Relaxed structures: Fm-3m Au(100) on I4/mmm Nd2O2Te(103)

12 cells of Au(100) on 3 of Nd2O2Te(103), with [051] along [3-3-1]; the film is strained by +4.4% and +1.4% in the plane and −5.2% along its normal. The learned potential PET-MAD placed the film on the substrate, for up to three pairs of terminations. DFT then relaxed up to 6 Å on each side of the interface, with the rest of the substrate held and the rest of the film rigid, and the same atoms of each slab alone.

The interface (Au72Nd42O42Te21), relaxed in r2SCAN+rVV10:
177
Lattice="-6.0684 -8.8423 0 6.0684 -8.8423 0 0 0 44.8" pbc="T T F"
O -2.021 -13.701 6.781
O 2.025 -13.701 6.781
O 0.002 -4.859 6.781
Nd -0.004 -12.819 7.502
Te -2.028 -9.899 7.478
Te 2.017 -9.899 7.478
Nd -4.047 -7.117 7.495
Nd -0.002 -7.117 7.495
Nd 4.044 -7.117 7.495
Nd -2.027 -3.977 7.502
Nd 2.019 -3.977 7.502
Te -0.006 -1.057 7.478
O 0 -15.043 8.257
O -2.023 -6.2 8.257
O 2.023 -6.2 8.257
O -4.045 -7.539 9.769
O 0.001 -7.539 9.769
O 4.046 -7.539 9.769
Nd -4.047 -9.836 10.397
Nd -0.002 -9.836 10.397
Nd 4.044 -9.836 10.397
Te -2.022 -12.67 10.464
Te 2.023 -12.67 10.464
Te 0.001 -3.827 10.464
Nd 0 -15.515 10.617
Nd -2.023 -6.673 10.617
Nd 2.023 -6.673 10.617
O -2.023 -8.934 11.253
O 2.023 -8.934 11.253
O 0 -0.091 11.253
O -4.046 -10.306 12.772
O 0 -10.306 12.772
O 4.046 -10.306 12.772
Nd 0 -12.542 13.444
Nd -2.023 -3.699 13.444
Nd 2.023 -3.699 13.444
Te -4.046 -6.579 13.508
Te 0 -6.579 13.508
Te 4.046 -6.579 13.508
Nd -2.023 -9.458 13.572
Nd 2.023 -9.458 13.572
Nd 0 -0.616 13.572
O -2.023 -11.694 14.243
O 2.023 -11.694 14.243
O 0 -2.852 14.243
O 0 -13.082 15.715
O -2.023 -4.24 15.715
O 2.023 -4.24 15.715
Nd 0 -15.318 16.386
Nd -2.023 -6.476 16.386
Nd 2.023 -6.476 16.386
Nd -2.023 -12.235 16.514
Nd 2.023 -12.235 16.514
Te -4.046 -9.355 16.45
Te 0 -9.355 16.45
Te 4.046 -9.355 16.45
Nd 0 -3.393 16.514
O -2.023 -14.471 17.186
O 2.023 -14.471 17.186
O 0 -5.628 17.186
O 0 -15.859 18.657
O -2.023 -7.016 18.657
O 2.023 -7.016 18.657
Nd -2.023 -9.252 19.329
Nd 2.023 -9.252 19.329
Nd 0 -0.41 19.329
Te 0 -12.132 19.393
Te -2.023 -3.289 19.393
Te 2.023 -3.289 19.393
Nd -4.046 -6.169 19.457
Nd 0 -6.169 19.457
Nd 4.046 -6.169 19.457
O -4.046 -8.405 20.128
O 0 -8.405 20.128
O 4.046 -8.405 20.128
O -2.029 -9.778 21.612
O 2.028 -9.777 21.612
O 0 -0.918 21.635
Nd -2.028 -12.01 22.325
Nd 2.028 -12.009 22.325
Nd 0 -3.158 22.339
Te -0.001 -14.946 22.407
Nd -4.034 -8.909 22.404
Nd 0 -8.93 22.426
Nd 4.033 -8.909 22.404
Te -2.019 -6.044 22.355
Te 2.016 -6.044 22.355
O 0 -11.168 23.095
O -4.051 -11.121 23.123
O 4.051 -11.121 23.123
O -2.029 -12.546 24.58
O 2.028 -12.546 24.58
O -0.001 -3.668 24.612
Te -2.012 -8.814 25.281
Te 2.009 -8.814 25.283
Nd -4.052 -5.948 25.297
Nd -0.001 -5.948 25.281
Nd 4.051 -5.947 25.298
Nd -4.025 -11.697 25.407
Nd -0.001 -11.726 25.413
Nd 4.024 -11.697 25.407
Te -0.002 -17.601 25.745
O 0.001 -13.962 25.907
O -2.017 -5.111 25.896
O 2.015 -5.112 25.896
Au -1.52 -8.022 27.909
Au 1.504 -8.019 27.91
Au -4.504 -7.899 28.036
Au 4.487 -7.899 28.039
Au -1.674 -10.968 28.11
Au 1.657 -10.966 28.113
Au -1.484 -4.96 28.141
Au 1.473 -4.962 28.142
Au 1.533 -13.804 28.247
Au -1.556 -13.805 28.252
Au -4.628 -10.858 28.313
Au 4.607 -10.856 28.316
Au -0.009 -9.433 29.939
Au -0.009 -6.595 29.917
Au -2.998 -6.536 29.993
Au 2.979 -6.537 29.999
Au -0.009 -15.324 30.071
Au -3.082 -12.388 30.144
Au 3.062 -12.393 30.142
Au -0.01 -12.289 30.07
Au -3.025 -9.374 30.08
Au 3.006 -9.375 30.083
Au -0.009 -3.636 30.137
Au -0.009 -0.472 30.155
Au -1.524 -13.845 31.99
Au 1.504 -13.845 31.991
Au -4.575 -10.898 32.011
Au -1.524 -10.877 32.001
Au 1.505 -10.879 32.001
Au 4.554 -10.899 32.01
Au -1.49 -7.957 31.986
Au 1.468 -7.958 31.988
Au -4.525 -7.912 32.026
Au 4.508 -7.912 32.028
Au -1.527 -5.077 32.002
Au 1.507 -5.076 32.003
Au -0.01 -15.321 33.937
Au -3.044 -12.373 33.937
Au -0.01 -12.373 33.937
Au 3.024 -12.373 33.937
Au -3.044 -9.426 33.937
Au -0.01 -9.426 33.937
Au 3.024 -9.426 33.937
Au -3.044 -6.479 33.937
Au -0.01 -6.479 33.937
Au 3.024 -6.479 33.937
Au -0.01 -3.531 33.937
Au -0.01 -0.584 33.937
Au -1.526 -13.851 35.906
Au 1.508 -13.851 35.906
Au -4.561 -10.903 35.906
Au -1.526 -10.903 35.906
Au 1.508 -10.903 35.906
Au 4.542 -10.903 35.906
Au -4.561 -7.956 35.906
Au -1.526 -7.956 35.906
Au 1.508 -7.956 35.906
Au 4.542 -7.956 35.906
Au -1.526 -5.008 35.906
Au 1.508 -5.008 35.906
Au -0.007 -15.323 37.833
Au -3.041 -12.376 37.833
Au -0.007 -12.376 37.833
Au 3.027 -12.376 37.833
Au -3.041 -9.428 37.833
Au -0.007 -9.428 37.833
Au 3.027 -9.428 37.833
Au -3.041 -6.481 37.833
Au -0.007 -6.481 37.833
Au 3.027 -6.481 37.833
Au -0.007 -3.533 37.833
Au -0.007 -0.586 37.833

The strained slab of Fm-3m Au(100) alone (Au72), relaxed in r2SCAN+rVV10:
72
Lattice="-6.0684 -8.8423 0 6.0684 -8.8423 0 0 0 23.04" pbc="T T F"
Au -1.53 -13.83 6.74
Au 1.505 -13.83 6.74
Au -4.564 -10.883 6.74
Au -1.53 -10.883 6.74
Au 1.505 -10.883 6.74
Au 4.539 -10.883 6.74
Au -4.564 -7.935 6.74
Au -1.53 -7.935 6.74
Au 1.505 -7.935 6.74
Au 4.539 -7.935 6.74
Au -1.53 -4.988 6.74
Au 1.505 -4.988 6.74
Au -0.013 -15.304 8.639
Au -3.047 -12.356 8.639
Au -0.013 -12.356 8.639
Au 3.022 -12.356 8.639
Au -3.047 -9.409 8.639
Au -0.013 -9.409 8.639
Au 3.022 -9.409 8.639
Au -3.047 -6.461 8.639
Au -0.013 -6.461 8.639
Au 3.021 -6.461 8.639
Au -0.013 -3.514 8.639
Au -0.013 -0.567 8.639
Au -1.53 -13.83 10.567
Au 1.504 -13.83 10.567
Au -4.564 -10.882 10.567
Au -1.53 -10.882 10.567
Au 1.504 -10.882 10.567
Au 4.538 -10.882 10.567
Au -4.564 -7.935 10.567
Au -1.53 -7.935 10.567
Au 1.504 -7.935 10.567
Au 4.538 -7.935 10.567
Au -1.53 -4.987 10.567
Au 1.504 -4.987 10.567
Au -0.013 -15.303 12.5
Au -3.047 -12.356 12.5
Au -0.013 -12.356 12.5
Au 3.021 -12.356 12.5
Au -3.047 -9.409 12.5
Au -0.013 -9.409 12.5
Au 3.021 -9.409 12.5
Au -3.047 -6.461 12.5
Au -0.013 -6.461 12.5
Au 3.021 -6.461 12.5
Au -0.013 -3.514 12.5
Au -0.013 -0.566 12.5
Au -1.529 -13.833 14.469
Au 1.505 -13.833 14.469
Au -4.564 -10.886 14.469
Au -1.53 -10.886 14.469
Au 1.505 -10.886 14.469
Au 4.539 -10.886 14.469
Au -4.564 -7.938 14.469
Au -1.53 -7.938 14.469
Au 1.505 -7.938 14.469
Au 4.539 -7.938 14.469
Au -1.529 -4.991 14.469
Au 1.505 -4.991 14.469
Au -0.01 -15.306 16.396
Au -3.044 -12.358 16.396
Au -0.01 -12.358 16.396
Au 3.024 -12.358 16.396
Au -3.044 -9.411 16.396
Au -0.01 -9.411 16.396
Au 3.024 -9.411 16.396
Au -3.044 -6.463 16.396
Au -0.01 -6.463 16.396
Au 3.024 -6.463 16.396
Au -0.01 -3.516 16.396
Au -0.01 -0.569 16.396
